Relaxed crystal structures

Pd4P (Pm), relaxed in r2SCAN:
{"group": "Pm", "cell": {"a": 5.148, "b": 7.562, "c": 5.713, "beta": 90.02}, "sites": [["Pd", "1a", 0, 0, 0], ["Pd", "1a", 0.2479, 0, 0.503], ["Pd", "1b", 0.5093, 0.5, 0.4472], ["Pd", "1b", 0.7236, 0.5, 0.9626], ["Pd", "2c", 0.0473, 0.3144, 0.3029], ["Pd", "2c", 0.2058, 0.3162, 0.8133], ["Pd", "2c", 0.5457, 0.1921, 0.1664], ["Pd", "2c", 0.7026, 0.1901, 0.6624], ["P", "1a", 0.4184, 0, 0.8762], ["P", "1a", 0.8329, 0, 0.3689], ["P", "1b", 0.9206, 0.5, 0.6054]]}

TiPd2Zn (Fm-3m), relaxed in PBEsol:
{"group": "Fm-3m", "cell": {"a": 6.137}, "sites": [["Ti", "4a", 0, 0, 0], ["Zn", "4b", 0.5, 0.5, 0.5], ["Pd", "8c", 0.25, 0.25, 0.25]]}

FePd2ZnP (P4/nmm), relaxed in r2SCAN:
{"group": "P4/nmm", "origin": 2, "cell": {"a": 3.93, "c": 9.083}, "sites": [["Fe", "2a", 0.75, 0.25, 0], ["P", "2c", 0.25, 0.25, 0.1297], ["Pd", "4f", 0.75, 0.25, 0.3029], ["Zn", "2c", 0.25, 0.25, 0.5042]]}

FePd2ZnAs (P4/nmm), relaxed in r2SCAN:
{"group": "P4/nmm", "origin": 2, "cell": {"a": 4.116, "c": 9.002}, "sites": [["Fe", "2a", 0.75, 0.25, 0], ["As", "2c", 0.25, 0.25, 0.1417], ["Pd", "4f", 0.75, 0.25, 0.3224], ["Zn", "2c", 0.25, 0.25, 0.5045]]}

Co2Pd4P (P4/mmm), relaxed in r2SCAN:
{"group": "P4/mmm", "cell": {"a": 3.872, "c": 6.607}, "sites": [["Co", "1a", 0, 0, 0], ["Co", "1c", 0.5, 0.5, 0], ["Pd", "4i", 0, 0.5, 0.2824], ["P", "1b", 0, 0, 0.5]]}

Ni2Pd6H (Fm-3m), relaxed in r2SCAN:
{"group": "Fm-3m", "cell": {"a": 7.746}, "sites": [["Ni", "8c", 0.25, 0.25, 0.25], ["Pd", "24e", 0.2521, 0, 0], ["H", "4a", 0, 0, 0]]}

MgNi2Pd5 (P4/mmm), relaxed in r2SCAN:
{"group": "P4/mmm", "cell": {"a": 3.893, "c": 7.438}, "sites": [["Ni", "1a", 0, 0, 0], ["Ni", "1c", 0.5, 0.5, 0], ["Pd", "4i", 0, 0.5, 0.2278], ["Mg", "1b", 0, 0, 0.5], ["Pd", "1d", 0.5, 0.5, 0.5]]}

Ni4Pd4H (C2/m), relaxed in r2SCAN:
{"group": "C2/m", "cell": {"a": 8.862, "b": 5.529, "c": 5.606, "beta": 129.03}, "sites": [["Ni", "4i", 0.2488, 0, 0.7121], ["Ni", "4i", 0.2573, 0, 0.2948], ["Pd", "8j", 0.024, 0.2513, 0.7736], ["H", "2a", 0, 0, 0]]}

Ni2Pd4In (Cmmm), relaxed in PBEsol:
{"group": "Cmmm", "cell": {"a": 3.917, "b": 25.575, "c": 3.921}, "sites": [["Pd", "2b", 0.5, 0, 0], ["Pd", "2d", 0, 0, 0.5], ["In", "4i", 0, 0.0784, 0], ["Pd", "4j", 0.5, 0.0793, 0.5], ["Pd", "4i", 0.5, 0.1582, 0], ["Pd", "4j", 0, 0.158, 0.5], ["Ni", "4i", 0, 0.2231, 0], ["Ni", "4j", 0.5, 0.2238, 0.5]]}

MgNi3Pd4 (P4/mmm), relaxed in r2SCAN:
{"group": "P4/mmm", "cell": {"a": 3.834, "c": 14.636}, "sites": [["Ni", "2f", 0, 0.5, 0], ["Ni", "2g", 0, 0, 0.1008], ["Ni", "2h", 0.5, 0.5, 0.1004], ["Pd", "4i", 0, 0.5, 0.2208], ["Mg", "2g", 0, 0, 0.3619], ["Pd", "2h", 0.5, 0.5, 0.3602], ["Pd", "2e", 0, 0.5, 0.5]]}

ScNi2Pd4 (Cmmm), relaxed in PBEsol:
{"group": "Cmmm", "cell": {"a": 3.897, "b": 25.536, "c": 3.898}, "sites": [["Pd", "2b", 0.5, 0, 0], ["Pd", "2d", 0, 0, 0.5], ["Sc", "4i", 0, 0.0774, 0], ["Pd", "4j", 0.5, 0.0784, 0.5], ["Pd", "4i", 0.5, 0.1569, 0], ["Pd", "4j", 0, 0.1563, 0.5], ["Ni", "4i", 0, 0.2231, 0], ["Ni", "4j", 0.5, 0.2229, 0.5]]}

YNi2Pd4 (Cmmm), relaxed in PBEsol:
{"group": "Cmmm", "cell": {"a": 4.031, "b": 25.236, "c": 4.033}, "sites": [["Pd", "2b", 0.5, 0, 0], ["Pd", "2d", 0, 0, 0.5], ["Y", "4i", 0, 0.0802, 0], ["Pd", "4j", 0.5, 0.081, 0.5], ["Pd", "4i", 0.5, 0.1623, 0], ["Pd", "4j", 0, 0.1618, 0.5], ["Ni", "4i", 0, 0.2252, 0], ["Ni", "4j", 0.5, 0.2249, 0.5]]}

MgNi3Pd4 (P4/mmm), relaxed in PBEsol:
{"group": "P4/mmm", "cell": {"a": 3.811, "c": 14.529}, "sites": [["Ni", "2f", 0, 0.5, 0], ["Ni", "2g", 0, 0, 0.1011], ["Ni", "2h", 0.5, 0.5, 0.1007], ["Pd", "4i", 0, 0.5, 0.2214], ["Mg", "2g", 0, 0, 0.362], ["Pd", "2h", 0.5, 0.5, 0.3607], ["Pd", "2e", 0, 0.5, 0.5]]}

ScNi2Pd4 (Cmmm), relaxed in r2SCAN:
{"group": "Cmmm", "cell": {"a": 3.943, "b": 25.523, "c": 3.942}, "sites": [["Pd", "2b", 0.5, 0, 0], ["Pd", "2d", 0, 0, 0.5], ["Sc", "4i", 0, 0.0777, 0], ["Pd", "4j", 0.5, 0.0787, 0.5], ["Pd", "4i", 0.5, 0.1575, 0], ["Pd", "4j", 0, 0.157, 0.5], ["Ni", "4i", 0, 0.2236, 0], ["Ni", "4j", 0.5, 0.2233, 0.5]]}

ScNi2Pd4 (Pmma), relaxed in r2SCAN:
{"group": "Pmma", "cell": {"a": 3.954, "b": 3.957, "c": 25.313}, "sites": [["Ni", "2e", 0.25, 0, 0.027], ["Ni", "2f", 0.75, 0.5, 0.0271], ["Ni", "2e", 0.75, 0, 0.0798], ["Ni", "2f", 0.25, 0.5, 0.0798], ["Pd", "2e", 0.25, 0, 0.146], ["Pd", "2f", 0.75, 0.5, 0.1461], ["Sc", "2e", 0.75, 0, 0.2262], ["Pd", "2f", 0.25, 0.5, 0.2249], ["Pd", "2e", 0.25, 0, 0.3038], ["Pd", "2f", 0.75, 0.5, 0.3038], ["Sc", "2e", 0.75, 0, 0.3832], ["Pd", "2f", 0.25, 0.5, 0.3824], ["Pd", "2e", 0.25, 0, 0.4607], ["Pd", "2f", 0.75, 0.5, 0.4609]]}

ScNi2Pd4 (P21/m), relaxed in r2SCAN:
{"group": "P2_1/m", "cell": {"a": 4.004, "b": 3.954, "c": 25.066, "beta": 89.93}, "sites": [["Ni", "2e", 0.0489, 0.25, 0.0265], ["Ni", "2e", 0.451, 0.75, 0.0267], ["Ni", "2e", 0.9621, 0.75, 0.0787], ["Ni", "2e", 0.5368, 0.25, 0.0789], ["Pd", "2e", 0.012, 0.25, 0.1452], ["Pd", "2e", 0.4896, 0.75, 0.1452], ["Sc", "2e", -0.0035, 0.75, 0.2256], ["Pd", "2e", 0.5023, 0.25, 0.2243], ["Pd", "2e", 0.0016, 0.25, 0.3034], ["Pd", "2e", 0.5007, 0.75, 0.3034], ["Sc", "2e", 0.0006, 0.75, 0.3831], ["Pd", "2e", 0.501, 0.25, 0.3822], ["Pd", "2e", 0.0004, 0.25, 0.4605], ["Pd", "2e", 0.5003, 0.75, 0.4609]]}
